Relaxed surfaces of N5Ti4Al (R-3m)

Miller indices refer to the conventional cell with roughly a = 3.0 Å, c = 73.0 Å. A slab's termination, or an adsorbate's site, needn't be the most stable one. Unless it was free, the lattice is the bulk crystal's, which may come from another functional.

A (0 1 -1 20) slab (10 Al, 50 N and 40 Ti atoms), relaxed in r2SCAN:
100
Lattice="2.966 0 0 0 29.7379 0 0 0 23.2684" pbc="T T F"
N 0 0.174 7.286
N 0 3.235 7.301
N 0 20.908 7.338
N 0 23.898 7.316
N 0 26.923 7.28
N 0 14.891 7.376
N 0 17.897 7.372
Ti 1.483 28.411 7.443
Ti 1.483 1.722 7.467
N 0 11.824 7.497
Ti 1.483 16.398 7.549
Ti 1.483 19.399 7.525
Ti 1.483 22.406 7.495
Ti 1.483 25.413 7.469
Ti 1.483 4.639 7.566
N 0 6.205 7.573
N 0 9 7.611
Ti 1.483 13.429 7.583
Al 1.483 7.589 7.684
Al 1.483 10.434 7.655
Ti 0 26.905 9.45
N 1.483 28.418 9.439
Ti 0 0.198 9.456
N 1.483 1.666 9.452
Ti 0 3.121 9.475
N 1.483 16.427 9.547
Ti 0 17.946 9.543
N 1.483 19.423 9.533
Ti 0 20.906 9.508
N 1.483 22.424 9.496
Ti 0 23.938 9.484
N 1.483 25.419 9.478
N 1.483 4.707 9.583
Al 0 6.133 9.616
Al 0 9.014 9.643
N 1.483 10.406 9.62
Ti 0 11.993 9.616
N 1.483 13.432 9.588
Ti 0 14.894 9.557
N 1.483 7.548 9.654
Ti 1.483 1.647 11.499
N 0 0.188 11.559
N 0 3.223 11.625
Al 1.483 4.616 11.619
N 0 6.072 11.634
Al 1.483 7.528 11.65
N 0 8.921 11.644
Ti 1.483 19.436 11.64
N 0 20.941 11.634
Ti 1.483 22.446 11.629
N 0 23.938 11.607
Ti 1.483 25.429 11.581
N 0 26.922 11.578
Ti 1.483 28.43 11.586
N 0 11.957 11.71
Ti 1.483 13.452 11.682
N 0 14.96 11.69
Ti 1.483 16.453 11.687
N 0 17.944 11.662
Ti 1.483 10.497 11.769
N 1.483 1.738 13.648
Al 0 3.131 13.625
N 1.483 4.597 13.614
Ti 0 0.151 13.652
Al 0 6.012 13.653
N 1.483 7.437 13.685
N 1.483 22.459 13.736
Ti 0 23.937 13.726
N 1.483 25.455 13.721
Ti 0 26.988 13.711
N 1.483 28.45 13.68
Ti 0 9.024 13.793
N 1.483 10.479 13.816
Ti 0 11.946 13.813
N 1.483 13.464 13.829
Ti 0 14.978 13.819
N 1.483 16.464 13.791
Ti 0 17.945 13.784
N 1.483 19.459 13.773
Ti 0 20.977 13.76
Al 1.483 1.711 15.614
Al 1.483 4.556 15.584
N 0 3.144 15.657
N 0 5.94 15.695
Ti 1.483 7.506 15.702
Ti 1.483 22.483 15.744
Ti 1.483 25.485 15.72
Ti 1.483 28.453 15.686
N 0 0.321 15.771
Ti 1.483 10.423 15.801
Ti 1.483 13.472 15.825
Ti 1.483 16.469 15.8
Ti 1.483 19.477 15.774
N 0 20.975 15.93
N 0 23.986 15.897
N 0 26.992 15.892
N 0 8.91 15.967
N 0 11.971 15.983
N 0 14.959 15.989
N 0 17.984 15.953
